Relaxed structures from a DFT study of the aqueous cleavage of the Si-O bond of Si(OSiH3)2(OCH3)-OSiH3 (a cluster model of SiO2) by HF; 3 further explicit waters

They can include metastable forms and fragments. Learned potentials proposed many of the starting structures.

The reactants' complex (1 C, 1 F, 19 H, 7 O and 4 Si atoms, singlet), relaxed in B3LYP-D4 in a continuum of water:
32
pbc="F F F"
C 0.488 -2.466 0.711
O 0.734 -1.324 -0.125
Si 0.836 0.212 0.408
O 2.038 0.388 1.472
Si 3.561 0.902 1.848
O -0.553 0.615 1.175
Si -0.987 1.231 2.663
O 1.046 1.124 -0.899
Si 0.818 2.563 -1.677
F -1.721 0.731 -2.795
O -2.606 -2.526 -1.085
O -0.425 -1.793 -2.628
O -2.678 0.141 -0.656
H 0.461 -3.353 0.065
H 1.294 -2.579 1.452
H -0.477 -2.363 1.228
H 4.466 -0.27 1.894
H 3.511 1.554 3.176
H 4.027 1.864 0.822
H -0.609 0.27 3.723
H -0.299 2.524 2.881
H -2.452 1.419 2.629
H 1.894 3.494 -1.259
H 0.905 2.325 -3.132
H -0.497 3.133 -1.309
H -2.129 0.516 -1.88
H -1.859 -2.409 -1.722
H -3.347 -2.854 -1.617
H 0.091 -1.616 -1.813
H -0.779 -0.916 -2.872
H -2.011 0.315 0.04
H -2.741 -0.851 -0.719

The products' complex (1 C, 1 F, 19 H, 7 O and 4 Si atoms, singlet), relaxed in B3LYP-D4 in a continuum of water:
32
pbc="F F F"
C 2.485 -1.079 1.152
O 1.621 -1.048 0.004
Si 0.223 -1.847 -0.194
O -0.353 -1.533 -1.651
Si -0.332 -1.062 -3.233
O -0.827 -1.518 0.973
Si -2.311 -1.619 1.695
O -0.936 1.715 -0.376
Si -2.51 1.531 -0.831
F 0.534 -3.424 -0.111
O 1.675 1.48 -1.26
O 0.016 1.587 2.096
O 2.398 2.578 1.181
H 2.938 -2.076 1.26
H 3.273 -0.332 0.994
H 1.924 -0.828 2.065
H 1.064 -1.04 -3.724
H -1.134 -2.035 -4.007
H -0.931 0.286 -3.337
H -3.263 -2.297 0.786
H -2.771 -0.245 1.99
H -2.166 -2.388 2.951
H -2.883 0.099 -0.955
H -2.661 2.185 -2.151
H -3.42 2.168 0.156
H 1.8 0.564 -0.938
H 2.244 2.238 0.264
H 0.716 1.633 -1.106
H 0.153 0.662 2.35
H -0.662 1.622 0.583
H 3.177 2.096 1.497
H 0.92 1.928 1.878

An intermediate (1 C, 1 F, 19 H, 7 O and 4 Si atoms, singlet), relaxed in B3LYP-D4 in a continuum of water:
32
pbc="F F F"
C 0.266 1.902 1.559
O -0.221 0.569 1.426
Si -0.803 -0.182 0.043
O -2.32 0.191 -0.536
Si -3.85 -0.354 -0.273
O 0.158 -1.326 -0.697
Si 0.344 -2.949 -0.515
O -0.12 1.064 -1.045
Si -0.955 2.104 -2.023
F -1.477 -1.406 1.071
O 3.376 -0.575 0.459
O 1.75 -0.918 2.568
O 2.354 0.957 -1.235
H 0.408 2.098 2.632
H -0.454 2.632 1.161
H 1.228 2.034 1.043
H -4.744 0.442 -1.149
H -3.983 -1.787 -0.629
H -4.263 -0.158 1.138
H 1.388 -3.371 -1.481
H 0.796 -3.311 0.851
H -0.91 -3.68 -0.824
H -1.693 1.404 -3.1
H 0.078 2.967 -2.653
H -1.884 2.97 -1.26
H 2.783 -0.748 1.245
H 3.559 -1.443 0.067
H 2.761 0.303 -0.51
H 1.475 -1.845 2.642
H 0.952 -0.44 2.233
H 1.29 1.009 -1.144
H 2.711 1.846 -1.061

An intermediate (1 C, 1 F, 19 H, 7 O and 4 Si atoms, singlet), relaxed in B3LYP-D4 in a continuum of water:
32
pbc="F F F"
C 1.595 1.172 2.221
O 0.796 0.667 1.146
Si 1.279 -0.456 0.027
O 1.236 -2.044 0.44
Si 0.315 -3.392 0.232
O 1.411 -0.049 -1.568
Si 2.611 0.338 -2.633
O -0.634 -0.555 -0.412
Si -1.283 -0.273 -1.945
F 2.923 -0.299 0.333
O -2.229 -0.648 1.547
O -3.228 1.833 1.373
O -0.845 2.757 0.441
H 2.005 0.35 2.826
H 0.942 1.789 2.853
H 2.422 1.789 1.843
H 1.14 -4.552 0.642
H -0.903 -3.337 1.075
H -0.08 -3.545 -1.189
H 3.588 -0.771 -2.745
H 1.96 0.561 -3.944
H 3.308 1.575 -2.207
H -1.035 1.114 -2.385
H -0.758 -1.255 -2.912
H -2.74 -0.479 -1.763
H -2.684 0.24 1.554
H -2.928 -1.306 1.415
H -3.413 2.281 2.213
H -2.395 2.249 1.031
H -0.258 1.984 0.62
H -1.293 -0.61 0.389
H -0.826 2.873 -0.521
